Relaxed structures: C2/m NbTe2(10-1) on F-43m InAs(110)

3 cells of NbTe2(10-1) on 6 of InAs(110), with [010] along [1-1-1]; the film is strained by +2.8% and −4.5% in the plane and −0.5% along its normal. The learned potential PET-MAD placed the film on the substrate, for up to three pairs of terminations. DFT then relaxed up to 6 Å on each side of the interface, with the rest of the substrate held and the rest of the film rigid, and the same atoms of each slab alone.

The interface (66 As, 66 In, 27 Nb and 54 Te atoms), relaxed in r2SCAN+rVV10:
213
Lattice="8.6093 6.0877 0 -8.6093 12.1754 0 0 0 51.2" pbc="T T F"
As 2.158 1.722 6.529
As -2.147 7.81 6.529
As 2.158 7.81 6.529
As 6.462 7.81 6.529
As -2.147 13.897 6.529
As 2.158 13.897 6.529
In 0.003 0.433 7.261
In -4.302 6.521 7.261
In 0.003 6.521 7.261
In 4.308 6.521 7.261
In -4.302 12.609 7.261
In 0.003 12.609 7.261
In -2.143 3.034 8.84
In 2.162 3.034 8.84
In -6.447 9.122 8.84
In -2.143 9.122 8.84
In 2.162 9.122 8.84
In -2.143 15.209 8.84
As 0.009 4.554 8.963
As 4.314 4.554 8.963
As -4.296 10.642 8.963
As 0.009 10.642 8.963
As 4.314 10.642 8.963
As 0.009 16.73 8.963
In 0.003 0.021 11.115
As 2.156 1.553 11.056
In -4.301 6.109 11.115
In 0.003 6.109 11.115
In 4.308 6.109 11.115
As -2.148 7.641 11.056
As 2.156 7.641 11.056
As 6.461 7.641 11.056
In -4.301 12.197 11.115
In 0.003 12.197 11.115
As -2.148 13.729 11.056
As 2.156 13.729 11.056
In -2.152 3.044 13.232
In 2.152 3.044 13.232
As 0 4.566 13.232
As 4.305 4.566 13.232
In -6.457 9.132 13.232
In -2.152 9.132 13.232
In 2.152 9.132 13.232
As -4.305 10.654 13.232
As 0 10.653 13.232
As 4.305 10.653 13.232
In -2.152 15.219 13.232
As 0 16.741 13.232
In 0 0 15.384
As 2.152 1.522 15.384
In -4.305 6.088 15.384
In 0 6.088 15.384
In 4.305 6.088 15.384
As -2.152 7.61 15.384
As 2.152 7.61 15.384
As 6.457 7.61 15.384
In -4.305 12.175 15.384
In 0 12.175 15.384
As -2.152 13.697 15.384
As 2.152 13.697 15.384
In -2.152 3.044 17.536
In 2.152 3.044 17.536
As 0 4.566 17.536
As 4.305 4.566 17.536
In -6.457 9.132 17.536
In -2.152 9.132 17.536
In 2.152 9.132 17.536
As -4.305 10.654 17.536
As 0 10.653 17.536
As 4.305 10.653 17.536
In -2.152 15.219 17.536
As 0 16.741 17.536
In 0 0 19.689
As 2.152 1.522 19.689
In -4.305 6.088 19.689
In 0 6.088 19.689
In 4.305 6.088 19.689
As -2.152 7.61 19.689
As 2.152 7.61 19.689
As 6.457 7.61 19.689
In -4.305 12.175 19.689
In 0 12.175 19.689
As -2.152 13.697 19.689
As 2.152 13.697 19.689
In -2.152 3.044 21.841
In 2.152 3.044 21.841
As 0 4.566 21.841
As 4.305 4.566 21.841
In -6.457 9.132 21.841
In -2.152 9.132 21.841
In 2.152 9.132 21.841
As -4.305 10.654 21.841
As 0 10.653 21.841
As 4.305 10.653 21.841
In -2.152 15.219 21.841
As 0 16.741 21.841
In -4.308 6.156 23.935
In -4.345 12.226 23.95
As 2.092 1.544 24.011
In -0.011 6.076 23.997
In 4.301 6.091 23.987
As -2.136 7.642 23.985
As 2.145 7.616 24.001
As 6.446 7.621 24.024
In 0.028 12.213 23.954
As -2.144 13.699 23.998
As 2.157 13.767 24.035
In -0.024 18.237 23.999
As 4.28 4.363 25.997
In -2.187 9.221 26.103
In 2.202 9.281 26.062
As -4.356 10.716 26.104
As 0.002 10.709 26.127
As 4.333 10.769 26.115
As -0.035 4.552 26.17
In 6.394 9.15 26.194
As -0.01 16.703 26.171
In 2.081 2.937 26.277
In -2.129 15.103 26.252
In 2.164 15.183 26.308
In -0.263 6.488 27.927
As 2.229 7.429 27.93
In -4.311 12.621 27.892
In 0.008 12.608 27.93
In 0.055 0.357 27.961
In -4.276 6.501 28.007
In 4.399 5.844 28.104
As 6.332 7.592 28.32
As -2.229 8.074 28.419
As -2.156 13.902 28.628
As 2.157 13.912 28.645
As 2.141 1.75 28.665
Te -2.9 4.518 30.193
Te 2.828 8.464 30.281
Te 0.266 5.995 30.722
Te 5.048 5.167 30.817
Nb 5.675 8.018 30.987
Te -0.575 9.564 31.655
Te 2.399 11.63 31.744
Te -0.559 1.041 31.83
Nb -0.774 3.733 31.805
Te -3.333 7.605 31.762
Nb 2.751 6.265 31.953
Te 2.021 3.58 32.238
Nb -3.617 5.115 32.912
Nb -0.894 7.177 33.135
Nb 1.735 9.216 33.062
Te 4.469 8.315 33.467
Te -3.514 10.778 33.716
Te -0.638 12.82 33.692
Te 2.253 14.834 33.697
Te -1.233 4.503 34.275
Te 1.596 6.622 34.344
Nb -3.685 7.997 34.416
Nb -0.84 10.042 34.384
Nb 2.031 12.05 34.38
Te -6.773 12.383 34.78
Te -3.895 14.409 34.78
Te -1.042 16.441 34.774
Te 4.419 11.691 35.678
Te -1.354 7.737 35.835
Te 1.525 9.764 35.792
Te 4.554 5.496 36.246
Te 7.402 7.523 36.245
Nb -4.438 12.128 36.188
Nb -1.559 14.147 36.189
Nb 1.296 16.176 36.182
Te 1.682 3.465 36.252
Te -4.645 9.354 36.796
Te -1.775 11.383 36.796
Te 1.095 13.412 36.796
Nb 1.286 0.972 37.529
Nb 4.156 3.001 37.529
Nb 7.026 5.03 37.529
Te -1.372 4.753 38.27
Te 1.498 6.782 38.27
Te 4.367 8.811 38.27
Te -4.849 12.691 38.786
Te -1.979 14.72 38.786
Te 0.891 16.75 38.786
Nb 1.293 4.015 38.858
Nb 4.163 6.045 38.858
Nb 7.033 8.074 38.858
Te -1.781 8.366 39.296
Te 1.088 10.395 39.296
Te 3.958 12.424 39.296
Te 0.748 1.745 40.266
Te 3.618 3.774 40.266
Te 6.488 5.804 40.266
Nb -2.341 6.111 40.717
Nb 0.529 8.14 40.717
Te -4.802 9.591 40.71
Nb 3.399 10.169 40.717
Te -1.932 11.62 40.71
Te 0.938 13.649 40.71
Te 0.339 5.369 41.348
Te 3.208 7.398 41.348
Te 6.078 9.427 41.348
Nb -2.321 9.127 42.002
Nb 0.549 11.157 42.002
Nb 3.419 13.186 42.002
Te -5.043 12.983 43.126
Te -2.173 15.012 43.126
Te 0.697 17.041 43.126
Nb -5.261 10.251 43.217
Nb -2.392 12.28 43.217
Nb 0.478 14.309 43.217
Te -2.726 6.658 43.312
Te 0.143 8.687 43.312
Te 3.013 10.716 43.312
Te -2.956 10.031 44.7
Te -0.086 12.061 44.7
Te 2.784 14.09 44.7

The strained slab of C2/m NbTe2(10-1) alone (27 Nb and 54 Te atoms), relaxed in r2SCAN+rVV10:
81
Lattice="8.6093 6.0877 0 -8.6093 12.1754 0 0 0 28" pbc="T T F"
Te -0.292 6.268 6.823
Te 2.578 8.299 6.822
Te 5.445 10.33 6.819
Nb -0.813 3.955 8.216
Nb 2.065 5.986 8.217
Te -3.392 7.601 8.21
Nb 4.936 8.02 8.216
Te -0.516 9.626 8.214
Te 2.351 11.663 8.21
Te 1.846 3.239 8.381
Te 4.718 5.269 8.382
Te 7.588 7.295 8.384
Nb -0.951 7.173 9.539
Nb 1.942 9.218 9.539
Nb 4.799 11.237 9.538
Te -3.527 10.834 10.2
Te -0.657 12.865 10.198
Te 2.21 14.898 10.192
Te -1.262 4.591 10.713
Te 1.605 6.628 10.71
Te 4.481 8.65 10.713
Nb -3.724 8.055 10.865
Nb -0.843 10.09 10.864
Nb 2.029 12.123 10.865
Te -6.819 12.448 11.249
Te -3.95 14.477 11.248
Te -1.08 16.506 11.249
Te -1.378 7.795 12.265
Te 1.496 9.825 12.267
Te 4.366 11.849 12.27
Te 1.638 3.534 12.726
Te 4.508 5.563 12.726
Te 7.378 7.592 12.726
Nb -4.483 12.188 12.662
Nb -1.614 14.217 12.662
Nb 1.256 16.246 12.662
Te -4.685 9.425 13.269
Te -1.815 11.454 13.269
Te 1.055 13.484 13.269
Nb 1.246 1.043 14.002
Nb 4.116 3.072 14.002
Nb 6.985 5.101 14.002
Te -1.412 4.824 14.743
Te 1.457 6.853 14.743
Te 4.327 8.882 14.743
Nb 1.253 4.087 15.331
Nb 4.123 6.116 15.331
Nb 6.993 8.145 15.331
Te -4.889 12.762 15.259
Te -2.019 14.791 15.259
Te 0.85 16.821 15.259
Te -1.821 8.437 15.769
Te 1.048 10.466 15.769
Te 3.918 12.495 15.769
Te 0.708 1.817 16.739
Te 3.578 3.846 16.739
Te 6.448 5.875 16.739
Nb -2.381 6.182 17.19
Nb 0.489 8.211 17.19
Te -4.842 9.662 17.183
Nb 3.359 10.24 17.19
Te -1.972 11.692 17.183
Te 0.898 13.721 17.183
Te 0.299 5.44 17.821
Te 3.168 7.469 17.821
Te 6.038 9.498 17.821
Nb -2.361 9.199 18.476
Nb 0.509 11.228 18.476
Nb 3.379 13.257 18.476
Te -5.083 13.054 19.599
Te -2.213 15.083 19.599
Te 0.657 17.112 19.599
Nb -5.301 10.322 19.69
Nb -2.432 12.351 19.69
Nb 0.438 14.381 19.69
Te -2.767 6.729 19.785
Te 0.103 8.758 19.785
Te 2.973 10.788 19.785
Te -2.996 10.103 21.173
Te -0.126 12.132 21.173
Te 2.744 14.161 21.173
